Relaxed point defects in Fe7Pd6 (Pbam)

Each is one defect in a periodic cell, named by the atoms that it adds and removes. Nearby atoms may have rearranged, and its site needn't be the most stable one. Unless it was free, the lattice is the bulk crystal's, which may come from another functional.

One Fe vacancy (Fe27Pd24, net moment 86.7 μB), relaxed in r2SCAN:
51
Lattice="7.924 0 4.8941 -7.924 0 4.8941 0 -9.0662 -4.8941" pbc="T T T"
Pd 1.209 -8.334 -2.426
Pd 0.358 -5.725 -2.405
Fe -1.317 -7.386 -1.252
Fe 2.711 -6.217 -1.288
Fe -7.805 -8.966 0
Fe 0.01 -9.046 0
Pd -5.277 -8.707 0
Pd 2.669 -8.649 0
Fe -3.359 -6.875 0
Fe 4.709 -6.902 0
Fe 0.705 -6.709 0
Pd -1.359 -4.946 0
Fe 3.98 -4.559 0
Pd 1.335 -4.123 0
Fe -0.679 -2.328 0
Fe 6.771 -7.319 1.227
Fe -5.455 -6.296 1.188
Fe -2.676 -2.866 1.241
Fe -1.317 -7.386 1.252
Fe 2.711 -6.217 1.288
Fe 1.287 -1.688 1.252
Pd 1.209 -8.334 2.426
Pd -3.58 -7.863 2.443
Pd 0.358 -5.725 2.405
Pd 5.172 -5.28 2.439
Pd -5.168 -3.806 2.429
Pd -4.331 -1.208 2.449
Pd 3.593 -1.208 2.446
Pd -1.188 -0.729 2.437
Pd 4.344 -7.863 2.451
Pd -2.752 -5.28 2.456
Pd 2.756 -3.806 2.465
Pd -0.382 -3.326 2.46
Fe -2.673 -2.866 3.645
Fe -6.637 -1.688 3.643
Fe -1.153 -7.319 3.667
Fe 2.469 -6.296 3.706
Fe 5.248 -2.866 3.654
Fe 1.29 -1.683 3.653
Pd -1.314 -4.946 4.894
Fe 3.904 -4.574 4.894
Pd 1.319 -4.117 4.894
Fe -0.689 -2.322 4.894
Fe -4.643 -2.21 4.894
Fe 3.285 -2.188 4.894
Pd -2.62 -0.418 4.894
Pd 5.358 -0.391 4.894
Fe -2.673 -2.866 6.143
Fe 1.29 -1.683 6.136
Pd -0.382 -3.326 7.329
Pd -1.188 -0.729 7.351

One Pd vacancy (Fe28Pd23, net moment 89.4 μB), relaxed in r2SCAN:
51
Lattice="7.924 0 4.8941 -7.924 0 4.8941 0 -9.0662 -4.8941" pbc="T T T"
Pd 0.381 -5.737 -2.467
Pd 1.186 -8.329 -2.429
Fe -1.288 -7.378 -1.258
Fe 2.67 -6.178 -1.242
Pd -5.304 -8.658 0
Pd 2.562 -8.671 0
Fe -3.263 -6.862 0
Fe 4.635 -6.867 0
Fe 0.674 -6.734 0
Pd -1.349 -4.936 0
Pd 1.366 -4.109 0
Fe -0.702 -2.36 0
Fe 6.631 -7.36 1.233
Fe -5.244 -6.221 1.242
Fe 2.67 -6.178 1.242
Fe -1.288 -7.378 1.258
Fe -2.716 -2.851 1.29
Fe 1.311 -1.671 1.255
Pd 1.186 -8.329 2.429
Pd 4.328 -7.856 2.443
Pd 5.141 -5.243 2.405
Pd -5.239 -3.778 2.375
Pd -0.353 -3.337 2.422
Pd 3.575 -1.208 2.441
Pd -1.21 -0.729 2.417
Pd -3.596 -7.856 2.451
Pd 0.381 -5.737 2.467
Pd -2.783 -5.243 2.489
Pd 2.685 -3.778 2.52
Pd -4.349 -1.208 2.453
Fe 5.208 -2.851 3.604
Fe -6.613 -1.671 3.639
Fe -1.293 -7.36 3.661
Fe 2.68 -6.221 3.652
Fe -2.468 -2.757 3.706
Fe 1.143 -1.748 3.674
Fe 0.698 -6.759 4.894
Pd -1.231 -4.877 4.894
Fe -3.896 -4.48 4.894
Fe 3.917 -4.516 4.894
Fe 1.313 -4.228 4.894
Fe -4.571 -2.19 4.894
Fe 3.19 -2.193 4.894
Pd -2.654 -0.361 4.894
Pd 5.245 -0.421 4.894
Fe -0.136 -0.095 4.894
Fe 7.908 -0.016 4.894
Fe -2.468 -2.757 6.083
Fe 1.143 -1.748 6.114
Pd -0.353 -3.337 7.367
Pd -1.21 -0.729 7.372

One interstitial H atom (Fe14HPd12, net moment 43.8 μB), relaxed in r2SCAN with the lattice free:
27
Lattice="0 0 4.8966 7.9521 0.0034 4.8965 0.0039 9.0922 0" pbc="T T T"
Fe 1.29 7.392 1.24
Pd 1.177 0.749 2.448
Pd 0.375 3.336 2.443
Pd 2.775 5.289 2.436
Pd 3.602 7.859 2.415
Fe 2.671 2.873 3.644
Fe 5.282 6.204 3.644
Fe 1.279 7.401 3.646
H 3.978 9.085 3.835
Pd 2.612 0.418 4.928
Fe 4.66 2.205 4.886
Fe 0.677 2.348 4.893
Pd 6.617 4.123 4.885
Fe 3.976 4.539 4.883
Pd 1.335 4.954 4.885
Fe 7.276 6.73 4.893
Fe 3.293 6.873 4.886
Pd 5.341 8.66 4.928
Fe 7.954 9.086 4.904
Fe 6.662 1.685 6.137
Fe 2.673 2.875 6.132
Fe 5.279 6.203 6.132
Pd 4.351 1.218 7.311
Pd 5.178 3.788 7.333
Pd 7.578 5.741 7.34
Pd 6.776 8.328 7.345
Fe 6.673 1.676 8.543
